Relaxed structures: Fm-3m Al(111) on P-3m1 Ge2Sb2Te5(0001)

9 cells of Al(111) on 4 of Ge2Sb2Te5(0001), with [1-10] along [11-20]; the film is strained by +0.6% and +0.6% in the plane and −0.3% along its normal. The learned potential PET-MAD placed the film on the substrate, for up to three pairs of terminations. DFT then relaxed up to 6 Å on each side of the interface, with the rest of the substrate held and the rest of the film rigid, and the same atoms of each slab alone.

The interface (Al54Ge16Sb16Te40), relaxed in r2SCAN+rVV10:
126
Lattice="8.4865 0 0 -4.2433 7.3495 0 0 0 60.48" pbc="T T F"
Te 2.125 1.227 7.353
Te 6.368 1.227 7.353
Te 0.003 4.902 7.353
Te 4.247 4.902 7.353
Sb 0.006 0.004 9.059
Sb 4.249 0.004 9.059
Sb -2.116 3.679 9.059
Sb 2.127 3.679 9.059
Te 0.002 2.452 11.075
Te 4.245 2.452 11.075
Te -2.12 6.127 11.075
Te 2.124 6.127 11.075
Ge 2.122 1.225 12.735
Ge 6.365 1.225 12.735
Ge 0 4.9 12.735
Ge 4.243 4.9 12.735
Te 0 0 14.454
Te 4.243 0 14.454
Te -2.122 3.675 14.454
Te 2.122 3.675 14.454
Ge 0 2.45 16.172
Ge 4.243 2.45 16.172
Ge -2.122 6.125 16.172
Ge 2.122 6.125 16.172
Te 2.122 1.225 17.832
Te 6.365 1.225 17.832
Te 0 4.9 17.832
Te 4.243 4.9 17.832
Sb 0 0 19.861
Sb 4.243 0 19.861
Sb -2.122 3.675 19.861
Sb 2.122 3.675 19.861
Te 0 2.45 21.564
Te 4.243 2.45 21.564
Te -2.122 6.125 21.564
Te 2.122 6.125 21.564
Te 2.122 1.225 24.674
Te 6.365 1.225 24.674
Te 0 4.9 24.674
Te 4.243 4.9 24.674
Sb 0 0 26.377
Sb 4.243 0 26.377
Sb -2.122 3.675 26.377
Sb 2.122 3.675 26.377
Te 0 2.45 28.406
Te 4.243 2.45 28.406
Te -2.122 6.125 28.406
Te 2.122 6.125 28.406
Ge 2.122 1.225 30.065
Ge 6.365 1.225 30.065
Ge 0 4.9 30.065
Ge 4.243 4.9 30.065
Te 0 0 31.784
Te 4.243 0 31.784
Te -2.122 3.675 31.784
Te 2.122 3.675 31.784
Ge 0 2.45 33.503
Ge 4.243 2.45 33.503
Ge -2.122 6.125 33.503
Ge 2.122 6.125 33.503
Te 4.25 4.895 35.127
Te 2.123 1.223 35.175
Te 6.377 1.225 35.172
Te 0.005 4.889 35.172
Sb 2.122 3.71 37.125
Sb 6.319 3.698 37.148
Sb 4.21 7.328 37.13
Sb 4.233 0.005 37.24
Te 0.018 2.438 38.813
Te 4.255 2.442 39.03
Te -2.11 6.114 39.029
Te 2.116 6.124 39.047
Al 1.347 0.032 41.729
Al 7.027 0.037 41.717
Al -0.055 2.461 41.702
Al 2.749 2.46 41.73
Al 5.631 2.46 41.716
Al -1.456 4.887 41.716
Al 1.342 4.891 41.716
Al 4.185 0.013 41.761
Al 4.185 4.913 41.787
Al 1.34 1.655 44.066
Al 4.176 1.659 44.056
Al 7.003 1.664 44.068
Al -0.079 4.096 44.067
Al 2.758 4.094 44.068
Al 5.6 4.095 44.075
Al -1.489 6.546 44.056
Al 1.345 6.552 44.054
Al 4.18 6.558 44.068
Al -0.1 0.853 46.356
Al 2.728 0.853 46.356
Al 5.557 0.853 46.356
Al -1.515 3.303 46.356
Al 1.314 3.303 46.356
Al 4.143 3.303 46.356
Al -2.929 5.753 46.356
Al -0.1 5.753 46.356
Al 2.728 5.753 46.356
Al 1.314 0.036 48.647
Al 4.143 0.036 48.647
Al 6.972 0.036 48.647
Al -0.1 2.486 48.647
Al 2.728 2.486 48.647
Al 5.557 2.486 48.647
Al -1.515 4.936 48.647
Al 1.314 4.936 48.647
Al 4.143 4.936 48.647
Al 1.315 1.666 50.932
Al 4.144 1.666 50.932
Al 6.973 1.666 50.932
Al -0.099 4.115 50.932
Al 2.73 4.115 50.932
Al 5.559 4.115 50.932
Al -1.513 6.565 50.932
Al 1.315 6.565 50.932
Al 4.144 6.565 50.932
Al -0.102 0.844 53.243
Al 2.727 0.844 53.243
Al 5.555 0.844 53.243
Al -1.517 3.294 53.243
Al 1.312 3.294 53.243
Al 4.141 3.294 53.243
Al -2.931 5.744 53.243
Al -0.102 5.744 53.243
Al 2.727 5.744 53.243

The strained slab of Fm-3m Al(111) alone (Al54), relaxed in r2SCAN+rVV10:
54
Lattice="8.4865 0 0 -4.2433 7.3495 0 0 0 25.6" pbc="T T F"
Al 1.368 0.004 7.019
Al 4.197 0.004 7.019
Al 7.026 0.004 7.019
Al -0.047 2.454 7.019
Al 2.782 2.454 7.019
Al 5.611 2.454 7.019
Al -1.461 4.903 7.019
Al 1.368 4.903 7.019
Al 4.197 4.903 7.019
Al 1.362 1.641 9.364
Al 4.191 1.641 9.364
Al 7.019 1.641 9.364
Al -0.053 4.09 9.364
Al 2.776 4.09 9.364
Al 5.605 4.09 9.364
Al -1.467 6.54 9.364
Al 1.362 6.54 9.364
Al 4.191 6.54 9.364
Al -0.072 0.834 11.655
Al 2.757 0.834 11.655
Al 5.586 0.834 11.655
Al -1.487 3.284 11.655
Al 1.342 3.284 11.655
Al 4.171 3.284 11.655
Al -2.901 5.734 11.655
Al -0.072 5.734 11.655
Al 2.757 5.734 11.655
Al 1.342 0.017 13.945
Al 4.171 0.017 13.945
Al 7 0.017 13.945
Al -0.072 2.467 13.945
Al 2.757 2.467 13.945
Al 5.586 2.467 13.945
Al -1.487 4.917 13.945
Al 1.342 4.917 13.945
Al 4.171 4.917 13.945
Al 1.344 1.646 16.231
Al 4.173 1.646 16.231
Al 7.001 1.646 16.231
Al -0.071 4.096 16.231
Al 2.758 4.096 16.231
Al 5.587 4.096 16.231
Al -1.485 6.546 16.231
Al 1.344 6.546 16.231
Al 4.173 6.546 16.231
Al -0.074 0.825 18.542
Al 2.755 0.825 18.542
Al 5.584 0.825 18.542
Al -1.488 3.275 18.542
Al 1.34 3.275 18.542
Al 4.169 3.275 18.542
Al -2.903 5.725 18.542
Al -0.074 5.725 18.542
Al 2.755 5.725 18.542
